Relaxed surfaces of Cs2Ga2B2O7 (P-31c)

Miller indices refer to the conventional cell with roughly a = 5.1 Å, c = 19.0 Å. A slab's termination, or an adsorbate's site, needn't be the most stable one. Unless it was free, the lattice is the bulk crystal's, which may come from another functional.

A (11-20) slab (20 B, 20 Cs, 20 Ga and 70 O atoms), relaxed in r2SCAN with the first 38 atoms held:
130
Lattice="8.9051 0 0 0 18.6999 0 0 0 29.3743" pbc="T T F"
O 4.643 2.259 12.586
O 4.263 11.609 12.586
O 6.991 2.259 13.002
O 1.914 11.609 13.002
O 1.724 2.259 13.331
O 7.181 11.609 13.331
O 6.177 7.091 13.472
O 2.728 16.441 13.472
O 2.538 7.091 13.801
O 6.367 16.441 13.801
O 0.19 7.091 14.217
O 8.715 16.441 14.217
Cs 4.453 0 14.687
B 1.484 2.29 14.687
Ga 7.421 2.859 14.687
Cs 4.453 4.675 14.687
O 7.421 4.675 14.687
Ga 7.421 6.491 14.687
B 1.484 7.06 14.687
Cs 4.453 9.35 14.687
B 7.421 11.639 14.687
Ga 1.484 12.209 14.687
O 1.484 14.025 14.687
Cs 4.453 14.025 14.687
Ga 1.484 15.841 14.687
B 7.421 16.41 14.687
O 0.19 2.259 15.157
O 8.715 11.609 15.157
O 2.538 2.259 15.573
O 6.367 11.609 15.573
O 6.177 2.259 15.902
O 2.728 11.609 15.902
O 1.724 7.091 16.043
O 7.181 16.441 16.043
O 6.991 7.091 16.372
O 1.914 16.441 16.372
O 4.643 7.091 16.788
O 4.263 16.441 16.788
O 2.603 7.136 8.847
O 6.302 16.486 8.847
Cs 3.852 4.627 8.915
Cs 5.053 13.977 8.915
O 6.918 4.627 9.047
O 1.987 13.977 9.047
O 0.216 6.978 9.127
O 8.689 16.328 9.127
O 8.876 1.699 9.606
B 1.547 7.051 9.63
Cs 4.24 9.306 9.557
O 0.029 11.049 9.606
B 7.358 16.401 9.63
Cs 4.665 18.655 9.557
Ga 7.779 6.034 9.736
Ga 1.127 15.384 9.736
Ga 7.637 3.11 9.786
Ga 1.268 12.46 9.786
B 0.973 2.57 10.042
B 7.932 11.919 10.042
O 0.513 3.881 10.05
O 8.392 13.231 10.05
O 2.21 2.182 10.509
O 6.695 11.532 10.509
O 6.195 2.495 10.767
O 2.71 11.845 10.767
O 1.631 7.075 11.043
O 7.274 16.424 11.043
O 7.018 6.695 11.261
O 1.887 16.045 11.261
O 4.689 7.148 11.619
O 4.216 16.498 11.619
O 3.166 4.679 12.021
Cs 8.799 9.257 12.038
O 5.739 14.029 12.021
Cs 0.106 18.607 12.038
B 5.938 2.367 12.121
Ga 2.978 2.873 12.076
Ga 3.018 6.507 12.079
B 5.953 6.937 12.116
B 2.967 11.717 12.121
Ga 5.927 12.223 12.076
Ga 5.887 15.857 12.079
B 2.952 16.287 12.116
Cs 0.275 4.78 12.556
Cs 8.63 14.13 12.556
Cs 0.275 4.57 16.818
Cs 8.63 13.92 16.818
Cs 8.799 0.093 17.336
B 5.953 2.413 17.258
Ga 3.018 2.843 17.295
Ga 2.978 6.477 17.298
B 5.938 6.983 17.253
Cs 0.106 9.442 17.336
B 2.952 11.763 17.258
Ga 5.887 12.193 17.295
Ga 5.927 15.827 17.298
B 2.967 16.333 17.253
O 3.166 4.671 17.354
O 5.739 14.02 17.354
O 4.689 2.202 17.755
O 4.216 11.552 17.755
O 7.018 2.655 18.113
O 1.887 12.005 18.113
O 1.631 2.275 18.331
O 7.274 11.625 18.331
O 6.195 6.855 18.607
O 2.71 16.205 18.607
O 2.21 7.168 18.866
O 6.695 16.518 18.866
O 0.513 5.469 19.324
B 0.973 6.78 19.332
O 8.392 14.819 19.324
B 7.932 16.13 19.332
Ga 7.779 3.316 19.638
Ga 7.637 6.24 19.588
Ga 1.127 12.666 19.638
Ga 1.268 15.59 19.588
B 1.547 2.299 19.745
B 7.358 11.649 19.745
Cs 4.24 0.044 19.818
O 8.876 7.651 19.768
Cs 4.665 9.394 19.818
O 0.029 17.001 19.768
O 0.216 2.372 20.247
O 8.689 11.722 20.247
O 6.918 4.722 20.328
O 1.987 14.072 20.328
O 2.603 2.214 20.527
Cs 3.852 4.723 20.459
O 6.302 11.564 20.527
Cs 5.053 14.073 20.459

A (20-23) slab (20 B, 20 Cs, 20 Ga and 70 O atoms), relaxed in r2SCAN with the first 57 atoms held:
130
Lattice="5.1414 0 0 2.5707 39.7137 0 0 0 29.1783" pbc="T T F"
O 5.611 9.371 12.383
O 1.685 4.536 12.487
O 6.027 29.187 12.498
Cs 2.571 36.718 12.493
O 2.101 24.352 12.602
Ga 2.571 19.803 12.755
Cs 2.571 11.71 13.017
O 6.027 19.094 12.959
Ga 2.571 29.607 13.105
B 5.141 34.063 13.12
O 5.611 38.91 13.074
O 3.926 4.262 13.254
O 2.571 21.514 13.366
O 6.497 34.011 13.357
B 2.571 4.153 13.47
Cs 5.141 26.416 13.541
B 5.141 8.964 13.612
O 3.786 18.82 13.725
O 2.571 31.317 13.716
O 3.786 8.855 13.828
O 4.671 13.921 14.008
B 5.141 18.768 13.962
Ga 2.571 23.224 13.977
Cs 5.141 1.407 14.065
O 4.256 33.737 14.123
Ga 2.571 33.028 14.327
O 3.041 28.479 14.48
O 0.886 8.582 14.595
Cs 2.571 16.113 14.589
O 4.256 23.644 14.584
O 2.101 3.746 14.699
Ga 5.141 38.911 14.852
Cs 5.141 30.818 15.113
O 3.457 38.202 15.055
Ga 2.571 9.001 15.201
B 5.141 13.457 15.217
O 5.611 18.304 15.17
O 6.497 23.37 15.35
O 2.571 0.908 15.463
O 1.356 13.405 15.453
Cs 5.141 5.81 15.637
B 5.141 23.261 15.566
B 2.571 28.073 15.709
O 2.571 10.712 15.812
O 6.356 37.928 15.822
O 6.356 27.963 15.925
Ga 2.571 2.619 16.074
O 7.242 33.029 16.105
B 2.571 37.876 16.058
O 4.256 13.131 16.22
Cs 2.571 20.515 16.162
Ga 2.571 12.422 16.423
O 3.041 7.874 16.576
O 4.256 3.038 16.68
O 3.457 27.69 16.691
Cs 5.141 35.221 16.686
O 4.671 22.854 16.795
Cs 5.613 13.111 8.601
O 2.752 20.26 8.576
O 2.998 11.758 8.927
Cs 2.789 28.811 9.246
O 4.568 22.561 9.343
Ga 4.281 20.787 9.414
B 2.628 10.716 9.642
Cs 4.774 16.934 9.586
O 1.307 10.212 9.717
B 2.025 20.097 9.73
O 5.82 19.949 9.816
O 2.092 15.584 9.957
Ga 5.026 24.041 10.136
O 5.523 29.909 10.232
O 6.686 24.663 10.283
O 3.522 9.96 10.444
O 3.442 0.124 10.888
O 5.189 2.57 10.904
Ga 5.158 10.549 10.944
O 2.88 20.142 10.867
Cs 2.245 32.819 10.855
Ga 5.076 0.801 11.001
O 3.78 24.954 11.017
B 2.544 15.021 11.08
Cs 2.426 7.645 11.23
O 3.936 14.979 11.346
B 2.464 24.618 11.32
B 5.153 29.54 11.46
O 5.163 12.209 11.641
O 3.794 39.462 11.608
O 3.784 29.364 11.771
O 4.72 34.432 11.894
B 5.162 39.408 11.899
Ga 5.231 3.851 12.121
O 1.74 14.524 12.115
Ga 5.155 13.942 12.203
Cs 5.174 21.845 12.395
Cs 5.123 10.366 16.941
Ga 5.117 18.295 16.972
O 3.386 17.727 17.06
Ga 5.098 28.241 17.205
O 3.013 37.289 17.178
B 5.222 2.261 17.345
O 1.34 2.894 17.349
B 2.563 32.53 17.285
O 5.118 20.039 17.482
O 3.932 32.455 17.53
O 4.986 1.065 17.847
B 2.539 7.631 17.822
O 1.186 17.265 17.836
O 1.167 7.485 17.994
B 2.579 17.166 18.065
Cs 2.791 24.616 18.096
O 2.2 12.164 18.248
Ga 5.141 21.672 18.236
Ga 5.215 31.431 18.225
O 5.084 29.669 18.27
O 6.852 32.125 18.295
Cs 4.971 39.435 18.419
O 1.632 22.266 18.74
O 3.361 7.491 18.919
Ga 5.051 7.979 19.148
Cs 5.428 14.933 19.082
O 3.037 16.497 19.12
B 2.817 11.953 19.442
B 2.538 21.463 19.482
O 3.846 21.998 19.459
O 4.193 12.007 19.589
O 2.182 20.352 20.092
Ga 5.554 11.054 20.204
O 5.379 9.296 20.261
Cs 4.716 18.94 20.49
O 2.037 11.683 20.558

A (20-23) slab (20 B, 20 Cs, 20 Ga and 70 O atoms), relaxed in r2SCAN with the first 57 atoms held:
130
Lattice="5.1414 0 0 2.5707 39.7137 0 0 0 29.1783" pbc="T T F"
O 5.611 9.371 12.383
O 1.685 4.536 12.487
O 6.027 29.187 12.498
Cs 2.571 36.718 12.493
O 2.101 24.352 12.602
Ga 2.571 19.803 12.755
Cs 2.571 11.71 13.017
O 6.027 19.094 12.959
Ga 2.571 29.607 13.105
B 5.141 34.063 13.12
O 5.611 38.91 13.074
O 3.926 4.262 13.254
O 2.571 21.514 13.366
O 6.497 34.011 13.357
B 2.571 4.153 13.47
Cs 5.141 26.416 13.541
B 5.141 8.964 13.612
O 3.786 18.82 13.725
O 2.571 31.317 13.716
O 3.786 8.855 13.828
O 4.671 13.921 14.008
B 5.141 18.768 13.962
Ga 2.571 23.224 13.977
Cs 5.141 1.407 14.065
O 4.256 33.737 14.123
Ga 2.571 33.028 14.327
O 3.041 28.479 14.48
O 0.886 8.582 14.595
Cs 2.571 16.113 14.589
O 4.256 23.644 14.584
O 2.101 3.746 14.699
Ga 5.141 38.911 14.852
Cs 5.141 30.818 15.113
O 3.457 38.202 15.055
Ga 2.571 9.001 15.201
B 5.141 13.457 15.217
O 5.611 18.304 15.17
O 6.497 23.37 15.35
O 2.571 0.908 15.463
O 1.356 13.405 15.453
Cs 5.141 5.81 15.637
B 5.141 23.261 15.566
B 2.571 28.073 15.709
O 2.571 10.712 15.812
O 6.356 37.928 15.822
O 6.356 27.963 15.925
Ga 2.571 2.619 16.074
O 7.242 33.029 16.105
B 2.571 37.876 16.058
O 4.256 13.131 16.22
Cs 2.571 20.515 16.162
Ga 2.571 12.422 16.423
O 3.041 7.874 16.576
O 4.256 3.038 16.68
O 3.457 27.69 16.691
Cs 5.141 35.221 16.686
O 4.671 22.854 16.795
Cs 5.612 13.105 8.596
O 2.758 20.237 8.577
O 2.999 11.749 8.922
Cs 2.796 28.867 9.231
O 4.572 22.548 9.333
Ga 4.285 20.775 9.411
B 2.625 10.711 9.644
Cs 4.77 16.927 9.573
O 1.302 10.214 9.715
B 2.028 20.084 9.731
O 5.823 19.936 9.816
O 2.09 15.574 9.952
Ga 5.029 24.028 10.128
O 5.522 29.924 10.237
O 6.693 24.638 10.278
O 3.516 9.961 10.451
O 3.439 0.114 10.885
O 5.187 2.567 10.898
Ga 5.155 10.546 10.947
O 2.882 20.137 10.869
Cs 2.227 32.828 10.857
Ga 5.075 0.796 10.984
O 3.785 24.934 11.016
B 2.543 15.017 11.08
Cs 2.429 7.631 11.24
O 3.935 14.977 11.344
B 2.467 24.604 11.317
B 5.153 29.544 11.462
O 5.162 12.21 11.638
O 3.79 39.462 11.616
O 3.783 29.361 11.769
O 4.72 34.432 11.894
B 5.159 39.406 11.898
Ga 5.225 3.862 12.102
O 1.738 14.525 12.115
Ga 5.153 13.941 12.202
Cs 5.174 21.847 12.394
Cs 5.123 10.365 16.942
Ga 5.118 18.296 16.972
O 3.389 17.721 17.061
Ga 5.108 28.206 17.234
O 3.013 37.301 17.184
B 2.562 32.533 17.288
B 5.215 2.275 17.368
O 1.341 2.887 17.354
O 5.118 20.037 17.487
O 3.93 32.468 17.538
B 2.537 7.629 17.821
O 1.187 17.264 17.834
O 4.965 1.101 17.916
O 1.164 7.487 17.991
B 2.578 17.165 18.064
Cs 2.772 24.637 18.069
O 2.196 12.169 18.246
Ga 5.143 21.676 18.233
Ga 5.212 31.429 18.217
O 5.071 29.673 18.258
O 6.847 32.129 18.294
Cs 4.957 39.443 18.433
O 1.639 22.261 18.733
O 3.358 7.484 18.918
Ga 5.047 7.974 19.146
Cs 5.425 14.927 19.078
O 3.035 16.495 19.121
B 2.809 11.954 19.442
B 2.542 21.464 19.481
O 3.852 21.99 19.463
O 4.186 12.007 19.592
O 2.183 20.354 20.097
Ga 5.545 11.05 20.208
O 5.37 9.293 20.26
Cs 4.719 18.945 20.495
O 2.028 11.681 20.556

A (11-23) slab (20 B, 20 Cs, 20 Ga and 70 O atoms), relaxed in r2SCAN with the first 63 atoms held:
130
Lattice="8.9051 0 0 -4.4526 20.2278 0 0 0 30.5542" pbc="T T F"
O -0.19 13.852 12.474
O 6.177 9.032 12.639
B 2.968 19.091 12.585
Ga -2.968 18.565 12.802
O 2.538 9.158 12.943
Cs 4.453 11.584 12.901
O -2.538 14.01 12.858
Ga 2.968 4.603 12.999
B 5.937 4.077 13.216
O 2.728 14.136 13.162
O 0.19 9.316 13.328
O -2.968 16.886 13.495
Cs 0 16.886 13.495
O 4.643 4.228 13.662
B 1.484 9.467 13.773
O 2.728 19.636 13.827
O 6.991 4.387 14.046
Ga -1.484 8.941 13.99
Cs 0 1.96 14.089
O -2.538 19.762 14.131
Ga -2.968 15.207 14.187
O 1.724 4.512 14.351
B 2.968 14.681 14.404
O -0.19 19.92 14.516
O -1.484 7.262 14.683
Cs 4.453 7.262 14.683
O 4.263 14.832 14.85
O 1.724 10.012 15.015
B -1.484 20.071 14.962
O 1.914 14.991 15.235
Ga 1.484 19.545 15.179
O -1.914 10.138 15.32
Cs 0 12.564 15.277
Ga 7.421 5.583 15.375
O -1.724 15.116 15.539
B 1.484 5.057 15.592
O 4.643 10.296 15.704
O 1.484 17.866 15.871
Cs 4.453 17.866 15.871
O 0.19 5.208 16.038
B 5.937 10.448 16.15
O 2.728 0.388 16.204
O 2.538 5.367 16.423
Ga 2.968 9.921 16.367
O 6.367 0.514 16.508
Cs 4.453 2.94 16.465
Ga 1.484 16.187 16.564
O 6.177 5.492 16.727
B -1.484 15.661 16.781
O 8.715 0.672 16.892
Cs 0 8.242 17.059
O 2.968 8.242 17.059
O -0.19 15.812 17.227
B 7.421 0.824 17.338
O 6.177 10.992 17.392
Ga 1.484 0.298 17.555
O -2.538 15.971 17.611
O 2.538 11.118 17.696
Cs 4.453 13.544 17.654
Ga 2.968 6.563 17.752
O 2.728 16.096 17.915
B 5.937 6.037 17.969
O 0.19 11.276 18.081
O 0.132 7.483 8.588
O 2.43 6.726 8.663
B 1.462 7.402 9.195
Cs 3.921 4.635 9.302
Cs -4.122 20.117 9.258
Ga -1.223 6.877 9.5
O -2.625 17.747 9.567
O 7.226 5.155 9.667
O -0.242 17.798 9.768
O 1.951 2.093 9.858
Cs 5.104 15.309 10.345
B -1.57 18.044 10.284
O 1.517 8.12 10.415
Cs -0.277 10.502 10.401
O 6.952 7.971 10.69
Ga 1.2 17.496 10.706
O -1.774 13.007 10.838
B 1.532 2.819 10.866
Ga 7.573 3.922 10.886
O 1.829 15.826 10.934
O 4.615 8.383 10.95
O 0.115 2.993 11.145
B 5.869 8.43 11.441
Ga 2.945 7.946 11.548
O -1.59 18.618 11.567
Cs 4.259 1.011 11.717
O 1.895 18.778 11.734
O 2.388 3.353 11.816
O 6.169 3.56 11.937
B -1.54 13.604 11.975
Ga 1.37 14.52 12.056
O 4.245 18.95 12.113
O 3.014 6.243 12.224
Cs 0.151 6.341 12.493
Cs -0.132 18.773 18.114
O -2.985 18.822 18.179
O 4.663 6.203 18.396
Ga -1.365 10.597 18.517
B 1.538 11.602 18.536
O 7.196 1.355 18.602
O 1.962 1.6 18.709
O 7.026 6.37 18.769
O 1.566 6.499 18.94
Ga -2.939 17.196 19.015
O 4.272 1.448 19.134
B 3.046 16.702 19.118
Cs 0.371 3.937 19.518
O -1.816 9.302 19.634
O 1.779 12.344 19.581
O 4.306 16.713 19.591
Ga 5.846 0.971 19.72
B 2.963 1.771 19.683
Ga -1.26 7.599 19.896
O 1.98 17.189 19.864
B 1.518 7.258 20.131
O -1.489 17.028 20.11
Cs 3.92 10.105 20.334
Cs 0.294 14.686 20.325
O 2.482 7.95 20.648
O 0.198 7.208 20.765
O 2.739 2.224 20.877
O 1.862 20.012 20.954
Ga 1.305 18.321 21.069
B -1.44 17.74 21.336
Cs 0.725 0.439 21.903
O -0.1 17.726 21.915
O -2.443 18.341 21.89

A (10-12) slab (12 B, 12 Cs, 12 Ga and 42 O atoms), relaxed in r2SCAN with the first 34 atoms held:
78
Lattice="5.1414 0 0 0 20.712 0 0 0 30.1742" pbc="T T F"
Ga 0 13.026 12.518
O 3.926 3.314 12.559
B 2.571 3.184 12.763
Cs 0 0.392 13.077
Cs 2.571 10.748 13.077
B 0 7.956 13.391
O 3.786 7.826 13.595
Ga 2.571 18.826 13.636
O 0.886 18.1 13.767
O 2.101 2.655 13.944
O 0.886 7.476 14.33
O 4.671 12.847 14.287
O 2.571 20.466 14.417
O 3.786 17.75 14.502
B 0 17.674 14.731
Ga 2.571 7.832 14.976
Cs 0 4.613 15.087
Cs 2.571 14.969 15.087
Ga 2.571 1.394 15.198
B 0 12.264 15.443
O 1.356 12.188 15.672
O 4.256 1.75 15.844
O 2.571 9.472 15.757
O 0.47 17.09 15.887
O 3.041 6.571 16.23
O 4.256 11.838 16.407
Ga 2.571 11.112 16.538
O 1.356 1.4 16.579
B 0 1.27 16.783
Cs 0 8.834 17.097
Cs 2.571 19.19 17.097
B 2.571 6.042 17.411
O 1.215 5.911 17.615
Ga 0 16.912 17.656
Cs 0.395 12.782 8.968
O 2.928 11.319 9.189
O 1.306 9.584 9.662
B 2.604 10.139 9.678
O 3.194 20.228 9.658
Ga 4.861 0.075 9.904
O 5.103 1.832 10.069
O 3.531 9.272 10.309
O 1.016 19.699 10.439
O 2.113 15.085 10.557
B 2.391 19.724 10.676
Cs 2.408 6.885 10.83
Ga 0.011 9.797 10.909
Cs 4.899 16.657 10.876
Ga 0.064 3.079 11.312
B 2.553 14.288 11.532
O 3.942 14.149 11.749
O 1.7 3.65 11.79
O 0.021 11.358 11.8
O 2.926 19.278 11.836
O 0.462 8.472 12.224
O 1.727 13.632 12.456
O 3.414 16.306 17.718
O 4.68 0.754 17.95
O 2.215 10.659 18.338
O 3.441 5.575 18.384
O 1.199 15.789 18.425
O 5.121 18.579 18.374
B 2.588 15.65 18.642
Ga 5.078 6.146 18.863
Cs 2.733 2.341 19.344
Cs 0.243 13.281 19.298
Ga 5.13 20.14 19.265
B 2.75 10.214 19.498
O 3.028 14.852 19.617
O 4.125 10.239 19.735
O 1.61 20.665 19.865
O 0.038 7.394 20.105
Ga 0.28 9.151 20.27
O 1.947 9.709 20.516
B 2.538 19.799 20.497
O 3.836 20.354 20.512
O 2.214 18.619 20.985
Cs 4.746 17.156 21.207

A (11-22) slab (20 B, 20 Cs, 20 Ga and 70 O atoms), relaxed in r2SCAN with the first 48 atoms held:
130
Lattice="8.9051 0 0 0 19.3938 0 0 0 29.2839" pbc="T T F"
Ga 2.968 4.119 12.645
Ga 1.484 13.816 12.645
B 5.937 3.571 12.796
O 6.177 8.559 12.83
B 7.421 13.267 12.796
O 7.181 18.256 12.83
O 2.538 8.647 13.147
O 1.914 18.343 13.147
O 4.643 3.666 13.257
O 8.715 13.363 13.257
Cs 0 1.363 13.403
Cs 4.453 11.06 13.403
O 0.19 8.757 13.548
O 4.263 18.454 13.548
O 6.991 3.776 13.658
O 6.367 13.473 13.658
O 1.724 3.864 13.975
B 1.484 8.852 14.01
O 2.728 13.56 13.975
B 2.968 18.549 14.01
Ga 7.421 8.304 14.16
Ga 5.937 18 14.16
Cs 4.453 6.552 14.642
O 7.421 6.552 14.642
Cs 0 16.249 14.642
O 5.937 16.249 14.642
Ga 7.421 4.801 15.123
Ga 5.937 14.498 15.123
B 1.484 4.252 15.274
O 1.724 9.241 15.309
B 2.968 13.949 15.274
O 2.728 18.938 15.309
O 6.991 9.328 15.626
O 6.367 19.025 15.626
O 0.19 4.348 15.735
O 4.263 14.044 15.735
Cs 4.453 2.044 15.881
Cs 0 11.741 15.881
O 4.643 9.438 16.027
O 8.715 19.135 16.027
O 2.538 4.458 16.136
O 1.914 14.155 16.136
O 6.177 4.545 16.454
B 5.937 9.534 16.488
O 7.181 14.242 16.454
B 7.421 19.231 16.488
Ga 2.968 8.985 16.639
Ga 1.484 18.682 16.639
Cs 0.305 0.01 8.379
O 2.665 7.3 8.416
Cs 4.147 9.707 8.379
O 1.787 16.997 8.416
O 0.261 7.414 8.541
O 4.192 17.111 8.541
O 2.039 2.173 9.137
Cs 3.886 4.817 9.087
B 1.574 7.489 9.117
O 2.413 11.87 9.137
Cs 0.566 14.514 9.087
B 2.878 17.186 9.117
Ga 7.848 7.014 9.629
Ga 5.509 16.71 9.629
O 7.262 5.329 9.79
O 6.096 15.026 9.79
B 1.528 2.685 10.231
B 2.924 12.382 10.231
O 0.083 2.725 10.423
O 4.369 12.422 10.423
O 1.54 7.794 10.498
O 2.913 17.491 10.498
Ga 7.604 3.77 10.557
O 6.946 8.198 10.59
Ga 5.753 13.467 10.557
O 6.411 17.895 10.59
Cs 4.218 0.763 10.973
O 4.616 8.205 11.047
Cs 0.235 10.46 10.973
O 8.742 17.901 11.047
O 2.284 3.092 11.315
O 2.169 12.788 11.315
O 6.172 3.199 11.466
B 5.892 8.277 11.527
O 7.186 12.896 11.466
B 7.466 17.974 11.527
Ga 2.977 7.613 11.664
Ga 1.475 17.31 11.664
O 3.086 5.823 11.998
O 1.367 15.52 11.998
Cs 0.205 5.91 12.478
Cs 4.247 15.607 12.478
Cs 0.134 7.145 17.006
O 2.973 7.209 16.972
Cs 4.318 16.842 17.006
O 1.479 16.905 16.972
B 5.908 4.953 17.749
Ga 2.98 5.518 17.674
B 7.45 14.65 17.749
Ga 1.472 15.215 17.674
O 7.188 0.21 17.803
O 6.169 9.907 17.803
O 1.974 0.448 17.927
O 2.479 10.145 17.927
O 4.646 5.026 18.209
O 8.712 14.723 18.209
O 4.275 0.21 18.366
O 0.178 9.907 18.366
O 7.004 5.189 18.572
O 6.354 14.886 18.572
O 1.541 5.271 18.764
O 2.911 14.968 18.764
B 2.96 0.484 18.932
Ga 7.508 9.336 18.861
B 1.492 10.181 18.932
Ga 5.849 19.033 18.861
Cs 0.36 2.658 19.034
Cs 4.092 12.355 19.034
Ga 7.634 6.269 19.838
Ga 5.724 15.966 19.838
O 7.019 7.953 19.851
O 6.339 17.649 19.851
B 1.503 5.856 20.057
B 2.95 15.553 20.057
O 2.721 0.803 20.165
O 1.731 10.5 20.165
O 2.507 6.423 20.645
O 1.945 16.12 20.645
O 0.184 5.755 20.659
O 4.269 15.452 20.659
Cs 3.734 8.695 21.151
Cs 0.719 18.392 21.151

A (11-21) slab (20 B, 20 Cs, 20 Ga and 70 O atoms), relaxed in r2SCAN with the first 53 atoms held:
130
Lattice="8.9051 0 0 -4.4526 18.8758 0 0 0 30.2534" pbc="T T F"
Cs 4.453 9.613 12.58
O -0.19 11.915 12.738
B 1.484 7.345 12.892
Ga -1.484 6.781 12.969
O -1.724 16.822 12.957
O -2.538 11.972 13.15
Cs 4.453 4.982 13.217
O 7.421 4.982 13.217
O 1.914 16.867 13.283
B 1.484 2.618 13.542
Ga 7.421 3.182 13.464
O 2.728 12.017 13.476
O 4.263 16.924 13.696
Cs 4.453 0.35 13.853
O 0.19 2.652 14.011
O 1.724 7.559 14.231
Ga -2.968 16.394 14.243
B 2.968 16.958 14.165
O 2.538 2.709 14.423
O -2.968 14.594 14.49
Cs 0 14.594 14.49
O 6.991 7.604 14.557
O 6.177 2.754 14.749
Ga -2.968 12.795 14.737
B 2.968 12.231 14.815
O 4.643 7.661 14.969
Cs 0 9.963 15.127
O 4.263 12.265 15.285
B 5.937 7.695 15.439
Ga 2.968 7.131 15.516
O 2.728 17.172 15.504
O 1.914 12.322 15.697
Cs 0 5.332 15.763
O 2.968 5.332 15.763
O -2.538 17.217 15.83
Ga 2.968 3.532 16.011
O -1.724 12.367 16.023
B 5.937 2.968 16.088
O -0.19 17.274 16.242
Cs 0 0.7 16.4
O 4.643 3.002 16.558
B -1.484 17.308 16.712
O 6.177 7.909 16.778
Ga 1.484 16.744 16.789
O 6.991 3.059 16.97
O 1.484 14.945 17.037
Cs 4.453 14.945 17.037
O 2.538 7.954 17.104
O 1.724 3.104 17.296
Ga 1.484 13.145 17.284
B -1.484 12.581 17.362
O 0.19 8.011 17.516
Cs 4.453 10.313 17.673
O 1.892 16.144 8.317
Cs 0.383 18.451 8.639
O 4.268 16.199 8.671
Cs 0.58 13.727 8.82
O -2.481 13.822 8.95
B 2.918 16.232 9.134
Ga -3.304 15.334 9.417
O 7.126 6.923 9.643
O 6.249 1.817 9.714
O 4.752 6.703 9.838
Cs -0.681 4.312 9.879
O 4.482 10.956 9.861
Ga 5.701 12.406 9.869
O 3.914 13.171 10.01
Cs -0.215 9.257 10.131
B 3.467 11.866 10.178
O 2.576 4.632 10.422
B 6.057 6.947 10.402
O 2.797 16.459 10.525
Ga 3.269 6.28 10.657
O 2.233 11.536 10.693
O -2.575 16.263 10.794
B 5.957 2.159 10.943
O -1.749 11.916 10.903
O -0.232 16.648 11.107
Ga 3.034 3.091 11.187
Cs 4.297 18.834 11.258
O 4.59 2.338 11.412
B -1.498 16.537 11.63
Ga 1.425 16.048 11.663
O 6.055 7.169 11.789
O 1.284 14.229 11.828
O 6.912 2.308 11.944
O 2.553 7.232 11.985
O 1.698 2.427 12.167
Ga 1.479 12.451 12.16
B -1.485 11.967 12.266
O 0.207 7.335 12.4
Cs 4.178 14.411 12.383
O -0.192 12.568 17.822
B 1.463 8.063 17.973
Ga -1.472 7.483 18.112
O -1.774 17.375 18.066
Cs 4.605 5.639 18.151
O 7.438 5.684 18.224
O 2.242 17.674 18.247
O -2.532 12.757 18.257
O 2.904 12.788 18.384
B 1.454 3.365 18.628
Ga 7.431 3.904 18.641
B 3.44 17.398 18.881
Cs 4.53 1.108 19.018
O 4.515 18.297 18.982
O 0.202 3.387 19.109
Ga -3.202 16.852 19.185
O 1.709 8.306 19.326
O 3.809 16.161 19.356
O 2.561 3.509 19.464
O -1.919 8.486 19.537
Ga -3.239 13.743 19.623
O 5.992 3.465 19.675
B 2.931 12.871 19.796
O 4.667 8.187 19.872
O -2.434 15.324 19.862
Cs 0.765 15.383 20.245
Ga 3.07 7.603 20.272
O 4.253 13.006 20.342
B 5.95 8.482 20.498
Cs -0.2 10.748 20.511
O 1.861 12.828 20.553
Ga 3.181 4.428 20.862
B 5.938 3.948 21.011
O 2.574 6.097 21.07
O 4.623 3.776 21.601
O 6.932 4.501 21.631
O 6.142 8.762 21.746
Cs -0.68 6.745 22.201
